Relaxed structures: Pnma LaGaO3(100) on Fm-3m AgCl(110)

1 cell of LaGaO3(100) on 2 of AgCl(110), with [001] along [001]; the film is strained by +0.1% and −0.1% in the plane and +0.1% along its normal. The learned potential PET-MAD placed the film on the substrate, for up to three pairs of terminations. DFT then relaxed up to 6 Å on each side of the interface, with the rest of the substrate held and the rest of the film rigid, and the same atoms of each slab alone.

The interface (24 Ag, 24 Cl, 14 Ga, 14 La and 42 O atoms), relaxed in r2SCAN+rVV10:
118
Lattice="0 5.5021 0 -7.7811 0 0 0 0 56" pbc="T T F"
Cl -5.828 0.021 7.149
Cl -1.937 0.021 7.149
Ag -5.84 2.767 7.471
Ag -1.95 2.767 7.471
Ag -7.771 0.017 9.04
Ag -3.881 0.017 9.04
Cl -3.894 2.77 9.27
Cl -0.003 2.77 9.27
Cl -5.828 0.006 11.124
Cl -1.937 0.006 11.124
Ag -5.841 2.75 11.213
Ag -1.95 2.75 11.213
Ag -3.891 0 13.113
Ag 0 0 13.113
Cl -3.891 2.751 13.113
Cl 0 2.751 13.113
Cl -5.836 0 15.058
Cl -1.945 0 15.058
Ag -5.836 2.751 15.058
Ag -1.945 2.751 15.058
Ag -3.891 0 17.004
Ag 0 0 17.004
Cl -3.891 2.751 17.004
Cl 0 2.751 17.004
Cl -5.836 0 18.949
Cl -1.945 0 18.949
Ag -5.836 2.751 18.949
Ag -1.945 2.751 18.949
Ag -3.891 0 20.894
Ag 0 0 20.894
Cl -3.891 2.751 20.894
Cl 0 2.751 20.894
Cl -5.836 0 22.839
Cl -1.945 0 22.839
Ag -5.836 2.751 22.839
Ag -1.945 2.751 22.839
Ag -3.719 5.444 24.762
Ag -0.172 5.444 24.757
Cl -7.78 2.702 24.864
Cl -3.888 2.702 24.864
Cl -5.839 0.051 26.342
Ag -1.955 2.461 26.874
Cl -1.94 5.212 26.887
Ag -5.855 2.692 27.006
Ag -7.254 4.892 28.294
Ag -4.36 4.858 28.27
Cl -3.839 2.24 28.875
Cl -0.095 2.258 28.882
O -7.659 5.119 30.393
O -4.049 5.118 30.394
La -1.964 0.681 31.04
La -5.854 0.725 31.525
O -5.855 3.114 31.473
Ga -7.751 3.574 31.47
Ga -3.959 3.575 31.472
O -1.964 3.778 31.469
O -3.624 1.896 32.43
O -0.303 1.896 32.429
O -7.561 4.663 33.04
O -4.15 4.663 33.043
O -5.853 1.107 34.047
La -1.964 3.472 33.969
Ga -3.894 0.755 34.112
Ga -0.033 0.754 34.113
O -1.965 0.42 34.185
La -5.857 3.528 34.308
O -3.655 2.296 35.31
O -0.276 2.296 35.304
O -7.53 5.068 35.688
O -4.172 5.064 35.691
La -1.968 0.794 36.753
O -5.863 3.149 36.823
Ga -3.909 3.515 36.874
Ga -0.017 3.513 36.874
O -1.954 3.875 36.922
La -5.849 0.732 36.993
O -3.636 2 38.098
O -0.295 1.989 38.099
O -4.188 4.74 38.395
O -7.527 4.752 38.395
La -1.958 3.481 39.502
Ga -3.908 0.763 39.621
Ga -0.018 0.763 39.621
O -5.844 1.124 39.571
O -1.973 0.398 39.668
La -5.859 3.547 39.742
O -3.627 2.285 40.849
O -0.29 2.274 40.848
O -7.519 5.037 41.142
O -4.181 5.026 41.143
La -1.968 0.794 42.249
O -5.863 3.149 42.319
Ga -3.909 3.515 42.37
Ga -0.017 3.513 42.37
O -1.954 3.875 42.418
La -5.849 0.732 42.49
O -3.636 2 43.594
O -0.295 1.989 43.595
O -7.512 4.76 43.901
O -4.189 4.765 43.895
La -1.961 3.508 44.947
O -1.964 0.409 45.143
Ga -3.896 0.763 45.142
Ga -0.03 0.762 45.139
O -5.853 1.103 45.161
La -5.854 3.603 45.298
O -3.638 2.35 46.223
O -0.282 2.348 46.223
O -7.58 5.05 46.758
O -4.127 5.05 46.757
La -1.963 0.826 47.796
O -5.853 3.353 47.823
Ga -3.831 3.375 47.814
Ga -0.093 3.374 47.815
La -5.854 0.923 48.008
O -1.964 3.921 48.002
O -3.827 1.792 48.856
O -0.1 1.794 48.86

The strained slab of Pnma LaGaO3(100) alone (14 Ga, 14 La and 42 O atoms), relaxed in r2SCAN+rVV10:
70
Lattice="0 5.5021 0 -7.7811 0 0 0 0 32" pbc="T T F"
O -7.72 5.235 6.78
O -3.991 5.237 6.781
La -1.965 0.637 7.597
O -5.855 3.13 7.64
La -5.856 0.718 7.829
Ga -7.731 3.658 7.812
Ga -3.981 3.659 7.813
O -1.966 3.668 7.79
O -3.701 1.979 8.845
O -0.229 1.979 8.843
O -7.544 4.679 9.412
O -4.17 4.678 9.413
La -1.966 3.446 10.326
O -1.966 0.434 10.447
Ga -3.919 0.767 10.484
Ga -0.011 0.766 10.488
O -5.855 1.114 10.471
La -5.858 3.514 10.675
O -3.636 2.286 11.694
O -0.298 2.287 11.689
O -7.548 5.063 12.057
O -4.157 5.06 12.059
La -1.969 0.793 13.122
O -5.864 3.149 13.192
Ga -3.91 3.514 13.243
Ga -0.018 3.513 13.243
O -1.955 3.874 13.291
La -5.85 0.731 13.363
O -3.637 1.999 14.467
O -0.296 1.989 14.467
O -4.189 4.74 14.764
O -7.528 4.751 14.764
O -5.846 1.123 15.94
La -1.959 3.48 15.871
O -1.974 0.398 16.037
Ga -3.909 0.762 15.99
Ga -0.019 0.762 15.99
La -5.86 3.546 16.111
O -3.628 2.285 17.218
O -0.291 2.273 17.217
O -7.52 5.036 17.511
O -4.182 5.025 17.512
La -1.969 0.793 18.619
O -5.864 3.149 18.688
Ga -3.91 3.514 18.739
Ga -0.018 3.513 18.739
O -1.955 3.874 18.787
La -5.85 0.731 18.859
O -3.637 1.999 19.963
O -0.296 1.989 19.964
O -7.513 4.76 20.27
O -4.19 4.764 20.264
La -1.962 3.507 21.316
O -1.965 0.408 21.512
Ga -3.897 0.762 21.512
Ga -0.031 0.761 21.508
O -5.854 1.102 21.53
La -5.855 3.602 21.667
O -3.639 2.349 22.592
O -0.283 2.347 22.592
O -7.581 5.049 23.127
O -4.128 5.05 23.126
La -1.964 0.825 24.165
O -5.854 3.353 24.192
Ga -3.832 3.374 24.183
Ga -0.094 3.374 24.184
La -5.855 0.923 24.377
O -1.965 3.921 24.371
O -3.828 1.792 25.225
O -0.101 1.793 25.229

The interface (24 Ag, 24 Cl, 14 Ga, 14 La and 42 O atoms), relaxed in r2SCAN+rVV10:
118
Lattice="0 5.5021 0 -7.7811 0 0 0 0 56" pbc="T T F"
Cl -5.828 0.021 7.23
Cl -1.937 0.021 7.23
Ag -5.84 2.767 7.553
Ag -1.95 2.767 7.553
Ag -7.771 0.017 9.121
Ag -3.881 0.017 9.121
Cl -3.894 2.77 9.352
Cl -0.003 2.77 9.352
Cl -5.828 0.006 11.205
Cl -1.937 0.006 11.205
Ag -5.841 2.75 11.295
Ag -1.95 2.75 11.295
Ag -3.891 0 13.194
Ag 0 0 13.194
Cl -3.891 2.751 13.194
Cl 0 2.751 13.194
Cl -5.836 0 15.14
Cl -1.945 0 15.14
Ag -5.836 2.751 15.14
Ag -1.945 2.751 15.14
Ag -3.891 0 17.085
Ag 0 0 17.085
Cl -3.891 2.751 17.085
Cl 0 2.751 17.085
Cl -5.836 0 19.03
Cl -1.945 0 19.03
Ag -5.836 2.751 19.03
Ag -1.945 2.751 19.03
Ag -3.891 0 20.975
Ag 0 0 20.975
Cl -3.891 2.751 20.975
Cl 0 2.751 20.975
Cl -5.836 0 22.921
Cl -1.945 0 22.921
Ag -5.836 2.751 22.921
Ag -1.945 2.751 22.921
Ag -3.918 4.965 24.676
Ag -0.013 5.301 24.764
Cl -0.008 2.557 24.919
Cl -3.903 2.34 25.02
Cl -2.002 5.139 26.572
Cl -5.865 5.155 26.598
Ag -5.81 2.35 27.126
Ag -1.911 2.457 27.084
Ag -3.744 0.565 28.156
Ag -7.668 4.255 28.178
Cl -0.071 1.483 28.852
Cl -3.955 3.343 28.926
O -4.26 0.624 30.255
O -0.383 4.165 30.3
Ga -4.188 2.255 31.259
Ga -0.316 2.541 31.305
La -6.097 5.103 31.305
La -2.224 5.199 31.333
O -2.224 2.145 31.378
O -6.118 2.651 31.366
O -0.1 0.846 32.356
O -4.003 3.905 32.431
O -4.392 1.174 32.827
O -0.513 3.564 32.934
La -6.156 2.388 33.96
O -6.159 4.842 33.984
Ga -0.337 5.147 34.015
Ga -4.202 5.173 34.011
O -2.258 5.466 33.968
La -2.31 2.404 34.051
O -0.087 1.187 35.193
O -4.523 1.016 35.389
O -3.985 3.771 35.367
O -0.578 3.958 35.588
La -6.193 5.162 36.634
O -2.308 2.015 36.704
Ga -4.243 2.379 36.755
Ga -0.353 2.381 36.755
O -6.179 2.741 36.803
La -2.294 5.1 36.874
O -4.521 0.855 37.979
O -0.08 0.866 37.979
O -3.971 3.618 38.276
O -0.633 3.606 38.276
La -6.184 2.347 39.383
O -6.198 4.766 39.549
Ga -4.244 5.131 39.502
Ga -0.352 5.131 39.502
O -2.289 5.492 39.452
La -2.303 2.413 39.623
O -4.516 1.14 40.729
O -0.072 1.151 40.73
O -3.963 3.903 41.023
O -0.625 3.892 41.023
La -6.193 5.162 42.13
O -2.308 2.015 42.2
Ga -4.243 2.379 42.251
Ga -0.353 2.381 42.251
O -6.179 2.741 42.299
La -2.294 5.1 42.37
O -4.521 0.855 43.475
O -0.08 0.866 43.475
O -3.959 3.668 43.656
O -0.638 3.606 43.805
La -6.12 2.342 44.942
O -6.249 4.762 45.048
Ga -4.285 5.112 44.985
Ga -0.356 5.143 44.979
O -2.3 5.432 45.009
La -2.319 2.406 45.092
O -0.183 1.22 46.091
O -4.069 3.637 46.175
O -4.494 0.924 46.403
O -0.594 3.885 46.776
Ga -0.347 2.212 47.717
La -6.26 5.175 47.704
O -2.475 2.169 47.825
O -6.181 2.57 47.793
Ga -4.288 2.743 47.802
La -2.395 5.261 47.758
O -0.338 0.66 48.74
O -4.266 4.372 48.781

The strained slab of Pnma LaGaO3(100) alone (14 Ga, 14 La and 42 O atoms), relaxed in r2SCAN+rVV10:
70
Lattice="0 5.5021 0 -7.7811 0 0 0 0 32" pbc="T T F"
O -4.241 0.539 6.745
O -0.36 4.146 6.788
O -2.248 2.19 7.737
O -6.097 2.575 7.748
La -6.101 5.072 7.729
Ga -4.195 2.133 7.769
Ga -0.328 2.578 7.815
La -2.223 5.149 7.754
O -0.139 0.849 8.788
O -4.026 3.872 8.906
O -4.369 1.18 9.371
O -0.505 3.518 9.459
La -6.154 2.374 10.455
La -2.319 2.373 10.547
O -6.175 4.836 10.455
Ga -4.208 5.138 10.486
Ga -0.347 5.131 10.496
O -2.261 5.436 10.453
O -0.097 1.179 11.666
O -4.005 3.736 11.841
O -4.53 0.976 11.891
O -0.583 3.949 12.088
La -6.203 5.144 13.12
O -2.317 1.997 13.19
Ga -4.252 2.361 13.241
Ga -0.363 2.362 13.241
O -6.189 2.723 13.289
La -2.303 5.081 13.361
O -4.53 0.837 14.466
O -0.09 0.848 14.465
O -3.981 3.599 14.762
O -0.642 3.588 14.762
La -6.193 2.329 15.869
O -2.298 5.474 15.938
O -6.208 4.748 16.035
Ga -4.253 5.113 15.989
Ga -0.362 5.113 15.988
La -2.313 2.394 16.109
O -4.526 1.122 17.215
O -0.081 1.133 17.216
O -3.973 3.885 17.509
O -0.635 3.874 17.51
La -6.203 5.144 18.617
O -2.317 1.997 18.686
Ga -4.252 2.361 18.737
Ga -0.363 2.362 18.737
O -6.189 2.723 18.785
La -2.303 5.081 18.857
O -4.53 0.837 19.962
O -0.09 0.848 19.962
O -3.969 3.65 20.142
O -0.648 3.588 20.291
La -6.13 2.324 21.428
O -6.258 4.744 21.534
Ga -4.294 5.094 21.472
Ga -0.365 5.125 21.465
O -2.309 5.413 21.495
La -2.329 2.388 21.578
O -0.193 1.202 22.577
O -4.078 3.619 22.661
O -4.504 0.906 22.89
O -0.603 3.867 23.262
Ga -0.357 2.194 24.203
La -6.27 5.156 24.19
La -2.405 5.243 24.244
O -2.484 2.151 24.312
O -6.19 2.551 24.279
Ga -4.297 2.724 24.288
O -0.348 0.642 25.226
O -4.276 4.354 25.267
